Relaxed point defects in K2Cu4S3 (C2/m)

Each is one defect in a periodic cell, named by the atoms that it adds and removes. Nearby atoms may have rearranged, and its site needn't be the most stable one. Unless it was free, the lattice is the bulk crystal's, which may come from another functional.

One Cu vacancy (Cu39K20S30), relaxed in r2SCAN:
89
Lattice="-3.3551 0 10.3237 8.4553 -9.6861 -0.027 20.2656 0 -10.3778" pbc="T T T"
Cu 20.131 -1.963 -9.088
K 24.935 -7.748 -8.754
S 19.027 0 -8.041
K 21.882 -7.808 -6.794
K 22.02 -3.874 -6.843
Cu 19.212 -5.748 -6.63
Cu 19.233 -1.937 -6.622
Cu 17.569 -3.839 -6.114
Cu 17.586 0 -6.134
S 24.987 -7.768 -5.642
S 16.599 -5.808 -5.643
S 16.531 -1.918 -5.615
S 20.593 -5.808 -4.819
S 12.21 0 -4.597
Cu 19.621 -3.84 -4.347
Cu 19.605 -7.7 -4.124
Cu 11.15 -1.986 -4.097
Cu 17.977 -5.749 -3.83
Cu 17.958 -1.937 -3.843
K 15.307 -7.808 -3.669
K 15.17 -3.875 -3.619
K 15.176 0 -3.555
S 9.715 -5.834 -2.373
S 18.17 -3.852 -2.4
S 18.15 -7.713 -2.309
S 9.695 -1.973 -2.282
K 12.255 -7.748 -1.709
K 20.669 -5.801 -1.67
K 12.213 -3.885 -1.643
K 12.169 0 -1.564
Cu 17.05 -5.869 -1.39
Cu 8.595 -3.817 -1.363
Cu 17.058 -1.962 -1.377
Cu 8.666 0 -1.399
S 14.776 -5.791 -1.164
S 6.376 0 -1.155
S 23.261 -7.746 -1.09
S 6.321 -3.895 -1.137
S 14.805 -1.94 -1.063
Cu 15.545 -7.747 -0.16
Cu 7.1 -5.771 -0.063
Cu 15.555 -3.915 -0.09
Cu 7.09 -1.939 -0.133
Cu 15.54 0 -0.057
Cu 18.29 -7.747 0.021
Cu 9.825 -5.772 -0.023
Cu 18.28 -3.915 -0.05
Cu 9.834 -1.939 0.048
Cu 1.384 0 -0.027
S 10.574 -7.746 0.951
S 19.059 -5.791 1.025
S 2.119 -1.94 0.978
S 10.603 -3.895 1.052
S 10.548 0 1.07
Cu 8.321 -7.723 1.263
Cu 16.784 -5.868 1.253
Cu 8.329 -3.818 1.28
Cu 8.259 0 1.314
K 13.166 -5.801 1.532
K 4.755 0 1.48
K 4.711 -3.885 1.559
K 13.125 -1.938 1.597
S 15.685 -7.714 2.17
S 7.23 -1.972 2.197
S 7.209 -5.834 2.288
S 15.665 -3.852 2.261
K 10.21 -5.812 3.508
K 1.748 0 3.471
K 10.072 -1.878 3.557
Cu 7.422 -7.749 3.729
Cu 7.402 -3.938 3.72
Cu 14.231 -7.701 3.985
Cu 5.776 -1.985 4.012
Cu 5.759 -5.847 4.236
S 4.714 0 4.512
S 4.789 -3.879 4.707
Cu 6.784 0 5.121
S 8.846 -7.767 5.503
S 8.783 -3.878 5.532
S 0.391 -1.919 5.53
Cu 7.811 -5.846 6.004
Cu -0.661 0 6.051
Cu 6.148 -7.749 6.508
Cu 6.167 -3.938 6.521
K 3.359 -5.811 6.731
K 3.497 -1.878 6.681
S -2.103 0 7.956
K 0.445 -1.938 8.642
Cu 5.248 -7.724 8.974
